Relaxed structures from a DFT study of Mn substituting for Al at the Σ3 (111)[1-10] symmetric tilt grain boundary in CsCl-type NiAl

They can include metastable forms and reference structures, such as a clean host or a free molecule. Learned potentials proposed many of the starting structures, and made any amorphous part.

A periodic cell (Al63MnNi64, net moment 4.9 μB), relaxed in r2SCAN with the first 20 atoms held:
128
Lattice="8.0999 0 0 4.05 7.0148 0 0 0 27.1272" pbc="T T T"
Al 1.012 0.585 0
Al 5.062 0.585 0
Al 3.037 4.092 0
Al 7.087 4.092 0
Ni 5.062 2.923 1.181
Ni 9.112 2.923 1.181
Ni 7.087 6.43 1.181
Ni 11.137 6.43 1.181
Al 3.037 1.754 1.759
Al 7.087 1.754 1.759
Al 5.062 5.261 1.759
Al 9.112 5.261 1.759
Al 3.037 1.754 25.368
Al 7.087 1.754 25.368
Al 5.062 5.261 25.368
Al 9.112 5.261 25.368
Ni 5.062 2.923 25.946
Ni 9.112 2.923 25.946
Ni 7.087 6.43 25.946
Ni 11.137 6.43 25.946
Ni 1.013 0.585 2.583
Ni 5.063 0.585 2.583
Ni 3.038 4.092 2.583
Ni 7.088 4.092 2.583
Al 5.065 2.925 3.523
Al 9.115 2.924 3.523
Al 7.09 6.432 3.523
Al 11.14 6.432 3.523
Ni 3.041 1.756 4.29
Ni 7.092 1.756 4.291
Ni 5.066 5.264 4.291
Ni 9.116 5.264 4.287
Al 1.017 0.587 5.115
Al 5.067 0.587 5.113
Al 3.042 4.095 5.113
Al 7.092 4.095 5.113
Ni 5.068 2.926 5.975
Ni 9.118 2.925 5.973
Ni 7.092 6.434 5.973
Ni 11.143 6.434 5.973
Al 3.042 1.757 6.783
Al 7.093 1.757 6.783
Al 5.067 5.265 6.783
Al 9.118 5.264 6.778
Ni 1.017 0.588 7.592
Ni 5.067 0.586 7.585
Ni 3.041 4.095 7.585
Ni 7.093 4.096 7.585
Al 5.069 2.927 8.443
Al 9.119 2.926 8.446
Al 7.093 6.435 8.447
Al 11.144 6.435 8.446
Ni 3.043 1.757 9.28
Ni 7.096 1.757 9.28
Ni 5.07 5.268 9.28
Ni 9.119 5.266 9.27
Al 1.02 0.59 10.043
Al 5.071 0.589 10.036
Al 3.045 4.098 10.036
Al 7.096 4.097 10.036
Ni 5.073 2.929 10.946
Ni 9.123 2.924 10.973
Ni 7.094 6.44 10.973
Ni 11.153 6.44 10.973
Al 3.063 1.769 11.828
Al 7.085 1.768 11.828
Al 5.074 5.252 11.828
Al 9.124 5.269 11.789
Ni 1.025 0.592 12.379
Ni 5.074 0.569 12.378
Ni 3.029 4.111 12.378
Ni 7.121 4.112 12.377
Mn 5.074 2.93 13.563
Al 9.123 2.928 13.563
Al 7.096 6.437 13.563
Al 11.149 6.438 13.563
Ni 1.025 0.592 14.748
Ni 5.074 0.568 14.749
Ni 3.029 4.111 14.749
Ni 7.121 4.111 14.75
Al 3.063 1.769 15.299
Al 7.085 1.768 15.299
Al 5.074 5.252 15.299
Al 9.125 5.268 15.338
Ni 5.073 2.929 16.181
Ni 9.123 2.924 16.154
Ni 7.094 6.44 16.154
Ni 11.153 6.44 16.154
Al 1.02 0.59 17.084
Al 5.071 0.589 17.091
Al 3.045 4.097 17.091
Al 7.096 4.097 17.091
Ni 3.043 1.757 17.847
Ni 7.096 1.757 17.847
Ni 5.07 5.268 17.847
Ni 9.12 5.266 17.857
Al 5.069 2.927 18.684
Al 9.119 2.926 18.681
Al 7.093 6.435 18.681
Al 11.145 6.435 18.681
Ni 1.017 0.588 19.535
Ni 5.067 0.586 19.542
Ni 3.041 4.095 19.542
Ni 7.093 4.096 19.542
Al 3.042 1.757 20.344
Al 7.093 1.757 20.344
Al 5.067 5.265 20.344
Al 9.118 5.264 20.349
Ni 5.068 2.926 21.152
Ni 9.118 2.925 21.154
Ni 7.092 6.434 21.154
Ni 11.144 6.434 21.154
Al 1.017 0.587 22.012
Al 5.067 0.587 22.014
Al 3.042 4.095 22.014
Al 7.092 4.095 22.014
Ni 3.041 1.756 22.837
Ni 7.092 1.756 22.836
Ni 5.066 5.264 22.837
Ni 9.116 5.264 22.84
Al 5.065 2.925 23.604
Al 9.115 2.924 23.604
Al 7.09 6.432 23.604
Al 11.14 6.432 23.604
Ni 1.013 0.585 24.544
Ni 5.063 0.585 24.544
Ni 3.038 4.092 24.544
Ni 7.088 4.092 24.544

A periodic cell (Al63MnNi64, net moment 4.6 μB), relaxed in r2SCAN with the first 20 atoms held:
128
Lattice="8.0999 0 0 4.05 7.0148 0 0 0 27.1272" pbc="T T T"
Al 1.012 0.585 0
Al 5.062 0.585 0
Al 3.037 4.092 0
Al 7.087 4.092 0
Ni 5.062 2.923 1.181
Ni 9.112 2.923 1.181
Ni 7.087 6.43 1.181
Ni 11.137 6.43 1.181
Al 3.037 1.754 1.759
Al 7.087 1.754 1.759
Al 5.062 5.261 1.759
Al 9.112 5.261 1.759
Al 3.037 1.754 25.368
Al 7.087 1.754 25.368
Al 5.062 5.261 25.368
Al 9.112 5.261 25.368
Ni 5.062 2.923 25.946
Ni 9.112 2.923 25.946
Ni 7.087 6.43 25.946
Ni 11.137 6.43 25.946
Ni 1.013 0.585 2.584
Ni 5.063 0.585 2.584
Ni 3.038 4.093 2.584
Ni 7.088 4.092 2.584
Al 5.064 2.924 3.524
Al 9.116 2.924 3.524
Al 7.09 6.433 3.524
Al 11.14 6.432 3.524
Ni 3.041 1.756 4.297
Ni 7.091 1.756 4.288
Ni 5.066 5.264 4.288
Ni 9.116 5.264 4.288
Al 1.016 0.587 5.118
Al 5.067 0.587 5.118
Al 3.042 4.095 5.119
Al 7.092 4.095 5.114
Ni 5.066 2.925 5.975
Ni 9.119 2.925 5.975
Ni 7.093 6.435 5.975
Ni 11.143 6.433 5.973
Al 3.042 1.756 6.795
Al 7.092 1.756 6.779
Al 5.066 5.264 6.779
Al 9.118 5.264 6.779
Ni 1.016 0.587 7.597
Ni 5.067 0.587 7.597
Ni 3.042 4.095 7.597
Ni 7.092 4.094 7.581
Al 5.067 2.926 8.448
Al 9.118 2.926 8.448
Al 7.093 6.434 8.448
Al 11.143 6.433 8.447
Ni 3.044 1.758 9.302
Ni 7.094 1.752 9.268
Ni 5.064 5.267 9.268
Ni 9.123 5.267 9.268
Al 7.095 4.096 10.031
Al 1.032 0.596 10.052
Al 5.057 0.596 10.052
Al 3.044 4.082 10.052
Ni 5.088 2.938 10.972
Ni 9.106 2.938 10.972
Ni 7.097 6.417 10.972
Ni 11.146 6.436 10.961
Al 7.097 1.762 11.793
Al 5.074 5.266 11.793
Al 9.12 5.266 11.793
Mn 3.047 1.759 11.915
Ni 0.982 0.567 12.39
Ni 5.113 0.568 12.39
Ni 3.048 4.144 12.39
Ni 7.098 4.098 12.376
Al 5.085 2.936 13.559
Al 9.109 2.936 13.559
Al 7.097 6.421 13.559
Al 11.147 6.436 13.567
Ni 1.034 0.598 14.74
Ni 5.063 0.597 14.74
Ni 3.048 4.087 14.74
Ni 7.098 4.099 14.745
Al 3.048 1.76 15.31
Al 7.098 1.758 15.321
Al 5.071 5.268 15.321
Al 9.124 5.268 15.32
Ni 5.072 2.929 16.146
Ni 9.124 2.929 16.146
Ni 7.098 6.438 16.146
Ni 11.148 6.436 16.142
Al 1.018 0.588 17.084
Al 5.072 0.589 17.084
Al 3.045 4.099 17.084
Al 7.095 4.097 17.085
Ni 3.044 1.758 17.847
Ni 7.094 1.76 17.854
Ni 5.07 5.264 17.854
Ni 9.118 5.264 17.853
Al 5.067 2.926 18.677
Al 9.119 2.926 18.676
Al 7.093 6.435 18.676
Al 11.143 6.434 18.675
Ni 1.016 0.587 19.537
Ni 5.067 0.587 19.537
Ni 3.041 4.095 19.537
Ni 7.091 4.095 19.537
Al 3.042 1.757 20.343
Al 7.092 1.757 20.345
Al 5.067 5.264 20.345
Al 9.117 5.264 20.344
Ni 9.117 2.926 21.15
Ni 7.093 6.434 21.15
Ni 5.067 2.926 21.15
Ni 11.142 6.433 21.151
Al 1.017 0.587 22.012
Al 5.066 0.588 22.012
Al 3.041 4.094 22.012
Al 7.091 4.095 22.012
Ni 3.041 1.756 22.837
Ni 7.091 1.756 22.836
Ni 5.066 5.263 22.836
Ni 9.116 5.264 22.835
Al 5.065 2.925 23.603
Al 9.114 2.925 23.602
Al 7.09 6.432 23.603
Al 11.14 6.432 23.603
Ni 1.013 0.585 24.544
Ni 5.063 0.585 24.544
Ni 3.038 4.092 24.544
Ni 7.088 4.092 24.544

A periodic cell (Al63MnNi64, net moment 5.1 μB), relaxed in r2SCAN with the first 20 atoms held:
128
Lattice="8.0999 0 0 4.05 7.0148 0 0 0 27.1272" pbc="T T T"
Al 1.012 0.585 0
Al 5.062 0.585 0
Al 3.037 4.092 0
Al 7.087 4.092 0
Ni 5.062 2.923 1.181
Ni 9.112 2.923 1.181
Ni 7.087 6.43 1.181
Ni 11.137 6.43 1.181
Al 3.037 1.754 1.759
Al 7.087 1.754 1.759
Al 5.062 5.261 1.759
Al 9.112 5.261 1.759
Al 3.037 1.754 25.368
Al 7.087 1.754 25.368
Al 5.062 5.261 25.368
Al 9.112 5.261 25.368
Ni 5.062 2.923 25.946
Ni 9.112 2.923 25.946
Ni 7.087 6.43 25.946
Ni 11.137 6.43 25.946
Ni 1.013 0.585 2.583
Ni 5.062 0.585 2.582
Ni 3.038 4.092 2.583
Ni 7.088 4.092 2.583
Al 5.065 2.925 3.521
Al 9.115 2.926 3.524
Al 7.091 6.431 3.524
Al 11.139 6.431 3.524
Ni 3.043 1.757 4.284
Ni 7.089 1.757 4.284
Ni 5.066 5.261 4.284
Ni 9.116 5.264 4.294
Al 1.016 0.587 5.104
Al 5.066 0.585 5.116
Al 3.039 4.096 5.116
Al 7.093 4.096 5.117
Ni 5.067 2.926 5.964
Ni 9.117 2.928 5.976
Ni 7.094 6.433 5.976
Ni 11.141 6.433 5.975
Al 3.044 1.758 6.774
Al 7.089 1.758 6.773
Al 5.067 5.261 6.773
Al 9.117 5.264 6.791
Ni 1.016 0.587 7.55
Ni 5.066 0.588 7.595
Ni 3.041 4.094 7.595
Ni 7.091 4.094 7.595
Al 5.067 2.926 8.44
Al 9.117 2.915 8.457
Al 7.082 6.439 8.457
Al 11.152 6.439 8.456
Ni 3.06 1.767 9.259
Ni 7.076 1.767 9.259
Ni 5.068 5.245 9.259
Ni 9.118 5.265 9.286
Mn 1.019 0.589 10.039
Al 5.069 0.589 10.044
Al 3.044 4.097 10.044
Al 7.094 4.097 10.044
Ni 5.072 2.929 10.978
Ni 9.121 2.949 10.992
Ni 7.114 6.426 10.992
Ni 11.129 6.426 10.991
Al 3.04 1.756 11.787
Al 7.104 1.756 11.787
Al 5.072 5.275 11.787
Al 9.122 5.267 11.829
Ni 1.022 0.591 12.401
Ni 5.072 0.597 12.387
Ni 3.052 4.095 12.387
Ni 7.093 4.095 12.388
Al 5.071 2.929 13.561
Al 9.121 2.926 13.572
Al 7.094 6.437 13.572
Al 11.149 6.437 13.571
Ni 5.074 0.592 14.748
Ni 3.049 4.099 14.748
Ni 7.099 4.099 14.748
Ni 1.024 0.592 14.759
Al 3.049 1.761 15.323
Al 7.098 1.761 15.323
Al 5.074 5.268 15.323
Al 9.124 5.268 15.327
Ni 5.073 2.929 16.151
Ni 9.123 2.929 16.153
Ni 7.098 6.437 16.153
Ni 11.148 6.437 16.153
Al 1.021 0.59 17.096
Al 5.071 0.589 17.09
Al 3.045 4.097 17.09
Al 7.096 4.097 17.091
Ni 3.045 1.759 17.856
Ni 7.093 1.759 17.856
Ni 5.069 5.265 17.856
Ni 9.119 5.266 17.857
Al 5.069 2.927 18.681
Al 9.119 2.927 18.682
Al 7.094 6.434 18.682
Al 11.143 6.434 18.682
Ni 1.017 0.588 19.542
Ni 5.067 0.588 19.542
Ni 3.042 4.095 19.542
Ni 7.092 4.095 19.542
Al 3.043 1.757 20.348
Al 7.093 1.757 20.348
Al 5.068 5.265 20.348
Al 9.118 5.264 20.348
Ni 5.068 2.927 21.153
Ni 9.118 2.926 21.154
Ni 7.093 6.434 21.154
Ni 11.143 6.434 21.154
Al 1.017 0.588 22.015
Al 5.067 0.588 22.015
Al 3.042 4.095 22.015
Al 7.092 4.095 22.015
Ni 3.041 1.756 22.838
Ni 7.091 1.756 22.838
Ni 5.066 5.264 22.838
Ni 9.116 5.264 22.837
Al 5.065 2.925 23.604
Al 9.115 2.925 23.604
Al 7.09 6.432 23.604
Al 11.14 6.432 23.604
Ni 1.013 0.585 24.546
Ni 5.063 0.585 24.546
Ni 3.038 4.092 24.546
Ni 7.088 4.093 24.546

A slab (Al63MnNi64, net moment 4.5 μB), relaxed in r2SCAN with the first 20 atoms held:
128
Lattice="8.0999 0 0 4.05 7.0148 0 0 0 38.69" pbc="T T F"
Al 3.035 1.76 18.097
Al 7.085 1.76 18.097
Al 5.06 5.267 18.097
Al 9.11 5.267 18.097
Ni 5.06 2.929 18.69
Ni 9.11 2.929 18.69
Ni 7.085 6.436 18.69
Ni 11.135 6.436 18.69
Al 1.01 0.59 19.867
Al 5.06 0.59 19.867
Al 3.035 4.098 19.867
Al 7.085 4.098 19.867
Ni 5.06 2.929 21.057
Ni 9.11 2.929 21.057
Ni 7.085 6.436 21.057
Ni 11.135 6.436 21.057
Al 3.035 1.76 21.625
Al 7.085 1.76 21.625
Al 5.06 5.267 21.625
Al 9.11 5.267 21.625
Al 5.062 2.926 6.55
Al 9.098 2.927 6.549
Al 7.08 6.421 6.55
Al 11.131 6.429 6.51
Ni 0.981 0.569 7.355
Ni 5.08 0.569 7.355
Ni 3.03 4.119 7.354
Ni 7.08 4.09 7.386
Mn 3.03 1.753 7.945
Al 7.081 1.752 8.059
Al 5.054 5.261 8.058
Al 9.107 5.261 8.058
Ni 11.131 6.43 8.947
Ni 5.074 2.933 8.978
Ni 9.087 2.933 8.978
Ni 7.081 6.407 8.979
Al 1.014 0.59 9.768
Al 5.049 0.59 9.768
Al 3.031 4.084 9.768
Al 7.081 4.093 9.802
Ni 3.032 1.754 10.557
Ni 7.082 1.752 10.6
Ni 5.054 5.264 10.599
Ni 9.109 5.264 10.599
Al 5.056 2.924 11.431
Al 9.108 2.924 11.431
Al 7.082 6.432 11.431
Al 11.132 6.432 11.417
Ni 1.005 0.587 12.258
Ni 5.059 0.587 12.258
Ni 3.032 4.098 12.259
Ni 7.082 4.095 12.286
Al 3.032 1.756 13.069
Al 7.082 1.754 13.087
Al 5.055 5.264 13.087
Al 9.109 5.264 13.087
Ni 5.056 2.924 13.888
Ni 9.108 2.924 13.888
Ni 7.082 6.433 13.889
Ni 11.132 6.432 13.888
Al 1.008 0.588 14.746
Al 5.058 0.588 14.746
Al 3.033 4.095 14.746
Al 7.083 4.095 14.755
Ni 3.033 1.757 15.562
Ni 7.083 1.756 15.571
Ni 5.058 5.264 15.572
Ni 9.109 5.264 15.572
Al 5.057 2.926 16.342
Al 9.11 2.926 16.342
Al 7.084 6.436 16.342
Al 11.134 6.434 16.341
Ni 1.009 0.59 17.28
Ni 5.06 0.59 17.28
Ni 3.035 4.098 17.28
Ni 7.085 4.098 17.282
Ni 1.01 0.59 22.461
Ni 5.06 0.59 22.461
Ni 3.035 4.097 22.461
Ni 7.085 4.097 22.461
Al 5.06 2.926 23.397
Al 9.11 2.926 23.397
Al 7.085 6.434 23.397
Al 11.135 6.434 23.397
Ni 3.035 1.756 24.157
Ni 7.085 1.756 24.157
Ni 5.06 5.264 24.156
Ni 9.11 5.264 24.156
Al 1.01 0.587 24.991
Al 5.06 0.587 24.991
Al 3.035 4.094 24.991
Al 7.085 4.094 24.991
Ni 5.06 2.925 25.845
Ni 9.11 2.925 25.845
Ni 7.085 6.433 25.845
Ni 11.135 6.433 25.845
Al 3.035 1.755 26.654
Al 7.085 1.755 26.654
Al 5.06 5.263 26.653
Al 9.11 5.263 26.653
Ni 1.01 0.585 27.468
Ni 5.06 0.586 27.468
Ni 3.035 4.093 27.468
Ni 7.085 4.093 27.468
Al 5.06 2.925 28.331
Al 9.11 2.925 28.331
Al 7.085 6.432 28.331
Al 11.135 6.432 28.331
Ni 3.035 1.755 29.137
Ni 7.085 1.755 29.137
Ni 5.06 5.262 29.136
Ni 9.11 5.262 29.137
Al 1.01 0.586 29.917
Al 5.06 0.586 29.917
Al 3.035 4.093 29.917
Al 7.085 4.093 29.917
Ni 5.06 2.923 30.858
Ni 9.11 2.923 30.858
Ni 7.085 6.431 30.858
Ni 11.135 6.431 30.858
Al 3.035 1.754 31.673
Al 7.085 1.754 31.673
Al 5.06 5.262 31.673
Al 9.11 5.262 31.673
Ni 1.01 0.585 32.184
Ni 5.06 0.585 32.184
Ni 3.035 4.093 32.184
Ni 7.085 4.093 32.184

A slab (Al63MnNi64, net moment 4.9 μB), relaxed in r2SCAN with the first 20 atoms held:
128
Lattice="8.0999 0 0 4.05 7.0148 0 0 0 38.69" pbc="T T F"
Al 3.035 1.76 18.097
Al 7.085 1.76 18.097
Al 5.06 5.267 18.097
Al 9.11 5.267 18.097
Ni 5.06 2.929 18.69
Ni 9.11 2.929 18.69
Ni 7.085 6.436 18.69
Ni 11.135 6.436 18.69
Al 1.01 0.59 19.867
Al 5.06 0.59 19.867
Al 3.035 4.098 19.867
Al 7.085 4.098 19.867
Ni 5.06 2.929 21.057
Ni 9.11 2.929 21.057
Ni 7.085 6.436 21.057
Ni 11.135 6.436 21.057
Al 3.035 1.76 21.625
Al 7.085 1.76 21.625
Al 5.06 5.267 21.625
Al 9.11 5.267 21.625
Mn 5.056 2.923 6.382
Al 9.105 2.945 6.529
Al 7.099 6.418 6.53
Al 11.111 6.418 6.529
Ni 1.005 0.582 7.364
Ni 5.055 0.553 7.397
Ni 3.006 4.103 7.396
Ni 7.105 4.104 7.396
Al 3.034 1.754 8.015
Al 7.077 1.754 8.017
Al 5.055 5.255 8.018
Al 9.106 5.259 8.067
Ni 5.055 2.921 8.917
Ni 9.106 2.918 8.975
Ni 7.078 6.43 8.975
Ni 11.133 6.43 8.975
Al 1.006 0.584 9.775
Al 5.056 0.588 9.791
Al 3.034 4.09 9.79
Al 7.078 4.09 9.79
Ni 3.03 1.754 10.575
Ni 7.082 1.754 10.575
Ni 5.056 5.263 10.577
Ni 9.106 5.262 10.601
Al 5.056 2.923 11.411
Al 9.107 2.92 11.429
Al 7.079 6.432 11.43
Al 11.134 6.432 11.43
Ni 1.007 0.588 12.273
Ni 5.057 0.589 12.268
Ni 3.033 4.094 12.268
Ni 7.081 4.094 12.268
Al 3.033 1.756 13.079
Al 7.081 1.756 13.079
Al 5.057 5.262 13.079
Al 9.107 5.263 13.087
Ni 5.057 2.924 13.884
Ni 9.107 2.923 13.889
Ni 7.081 6.432 13.89
Ni 11.133 6.432 13.89
Al 5.058 0.588 14.749
Al 3.033 4.094 14.749
Al 7.082 4.094 14.748
Al 1.008 0.587 14.751
Ni 3.033 1.756 15.567
Ni 7.084 1.756 15.567
Ni 5.058 5.264 15.567
Ni 9.108 5.264 15.57
Al 5.059 2.926 16.341
Al 9.109 2.926 16.343
Al 7.084 6.434 16.343
Al 11.134 6.434 16.343
Ni 1.01 0.59 17.283
Ni 5.06 0.591 17.281
Ni 3.035 4.097 17.28
Ni 7.084 4.098 17.28
Ni 1.01 0.59 22.461
Ni 5.06 0.59 22.461
Ni 3.035 4.097 22.461
Ni 7.085 4.097 22.461
Al 5.06 2.926 23.397
Al 9.11 2.926 23.397
Al 7.085 6.434 23.397
Al 11.135 6.434 23.397
Ni 3.035 1.756 24.157
Ni 7.085 1.756 24.157
Ni 5.06 5.264 24.157
Ni 9.11 5.264 24.157
Al 1.01 0.587 24.991
Al 5.06 0.587 24.991
Al 3.035 4.094 24.991
Al 7.085 4.094 24.991
Ni 5.06 2.925 25.845
Ni 9.11 2.925 25.845
Ni 7.085 6.433 25.845
Ni 11.135 6.433 25.845
Al 3.035 1.755 26.654
Al 7.085 1.755 26.654
Al 5.06 5.262 26.654
Al 9.11 5.262 26.654
Ni 1.01 0.585 27.468
Ni 5.061 0.585 27.468
Ni 3.036 4.092 27.468
Ni 7.085 4.092 27.468
Al 5.061 2.924 28.331
Al 9.111 2.924 28.331
Al 7.085 6.431 28.331
Al 11.136 6.431 28.331
Ni 3.036 1.754 29.137
Ni 7.086 1.754 29.137
Ni 5.061 5.261 29.137
Ni 9.111 5.261 29.137
Al 1.011 0.585 29.917
Al 5.061 0.585 29.917
Al 3.036 4.093 29.917
Al 7.086 4.093 29.917
Ni 5.061 2.923 30.858
Ni 9.111 2.923 30.858
Ni 7.086 6.43 30.858
Ni 11.136 6.43 30.858
Al 3.036 1.754 31.673
Al 7.086 1.753 31.673
Al 5.061 5.261 31.673
Al 9.111 5.261 31.673
Ni 1.011 0.584 32.184
Ni 5.061 0.584 32.184
Ni 3.036 4.092 32.184
Ni 7.086 4.092 32.184

A slab (Al63MnNi64, net moment 5 μB), relaxed in r2SCAN with the first 20 atoms held:
128
Lattice="8.0999 0 0 4.05 7.0148 0 0 0 38.69" pbc="T T F"
Al 3.035 1.76 18.097
Al 7.085 1.76 18.097
Al 5.06 5.267 18.097
Al 9.11 5.267 18.097
Ni 5.06 2.929 18.69
Ni 9.11 2.929 18.69
Ni 7.085 6.436 18.69
Ni 11.135 6.436 18.69
Al 1.01 0.59 19.867
Al 5.06 0.59 19.867
Al 3.035 4.098 19.867
Al 7.085 4.098 19.867
Ni 5.06 2.929 21.057
Ni 9.11 2.929 21.057
Ni 7.085 6.436 21.057
Ni 11.135 6.436 21.057
Al 3.035 1.76 21.625
Al 7.085 1.76 21.625
Al 5.06 5.267 21.625
Al 9.11 5.267 21.625
Al 5.056 2.922 6.523
Al 9.106 2.922 6.523
Al 7.081 6.43 6.523
Al 11.131 6.43 6.523
Ni 1.006 0.581 7.366
Ni 5.056 0.581 7.366
Ni 3.031 4.088 7.366
Ni 7.08 4.088 7.366
Al 3.031 1.751 8.04
Al 7.081 1.751 8.04
Al 5.056 5.258 8.04
Al 9.106 5.258 8.04
Ni 5.056 2.919 8.955
Ni 9.106 2.919 8.955
Ni 7.081 6.427 8.955
Ni 11.131 6.427 8.955
Al 1.006 0.583 9.781
Al 5.056 0.583 9.781
Al 3.031 4.09 9.781
Al 7.081 4.09 9.781
Ni 3.032 1.753 10.591
Ni 7.082 1.753 10.591
Ni 5.057 5.26 10.591
Ni 9.107 5.26 10.59
Al 5.057 2.922 11.422
Al 9.107 2.922 11.422
Al 7.082 6.429 11.422
Al 11.132 6.429 11.422
Ni 1.007 0.587 12.269
Ni 5.057 0.587 12.27
Ni 3.032 4.094 12.269
Ni 7.082 4.094 12.27
Al 3.032 1.755 13.082
Al 7.082 1.755 13.083
Al 5.057 5.262 13.083
Al 9.107 5.262 13.082
Ni 5.057 2.923 13.886
Ni 9.107 2.923 13.886
Ni 7.082 6.431 13.886
Ni 11.132 6.431 13.886
Al 1.008 0.587 14.75
Al 5.058 0.587 14.75
Al 3.033 4.094 14.75
Al 7.083 4.094 14.75
Ni 3.033 1.756 15.568
Ni 7.083 1.756 15.568
Ni 5.058 5.264 15.568
Ni 9.108 5.264 15.568
Al 5.059 2.926 16.341
Al 9.109 2.926 16.341
Al 7.084 6.434 16.341
Al 11.134 6.434 16.341
Ni 1.01 0.59 17.282
Ni 5.06 0.59 17.282
Ni 3.035 4.098 17.281
Ni 7.085 4.098 17.281
Ni 1.01 0.589 22.463
Ni 5.06 0.589 22.462
Ni 3.035 4.097 22.462
Ni 7.085 4.097 22.462
Al 5.06 2.926 23.395
Al 9.11 2.927 23.4
Al 7.086 6.433 23.4
Al 11.135 6.433 23.4
Ni 3.036 1.757 24.153
Ni 7.084 1.757 24.153
Ni 5.06 5.263 24.152
Ni 9.11 5.264 24.157
Al 1.01 0.587 24.991
Al 5.06 0.584 24.992
Al 3.033 4.096 24.992
Al 7.088 4.096 24.992
Ni 5.06 2.925 25.833
Ni 9.11 2.927 25.852
Ni 7.086 6.433 25.853
Ni 11.134 6.433 25.853
Al 3.037 1.757 26.645
Al 7.083 1.757 26.645
Al 5.06 5.261 26.645
Al 9.11 5.263 26.661
Ni 1.01 0.586 27.454
Ni 5.06 0.585 27.471
Ni 3.034 4.095 27.471
Ni 7.086 4.094 27.471
Al 5.06 2.925 28.32
Al 9.11 2.912 28.345
Al 7.074 6.439 28.345
Al 11.146 6.439 28.345
Ni 3.057 1.768 29.118
Ni 7.064 1.768 29.118
Ni 5.06 5.237 29.118
Ni 9.11 5.263 29.143
Al 5.06 0.584 29.918
Al 3.034 4.094 29.918
Al 7.087 4.094 29.918
Mn 1.01 0.586 29.957
Ni 5.061 2.924 30.853
Ni 9.11 2.95 30.875
Ni 7.108 6.418 30.875
Ni 11.113 6.418 30.875
Al 3.029 1.751 31.646
Al 7.092 1.751 31.646
Al 5.061 5.271 31.646
Al 9.111 5.262 31.704
Ni 1.01 0.587 32.232
Ni 5.06 0.6 32.187
Ni 3.048 4.087 32.187
Ni 7.073 4.086 32.187
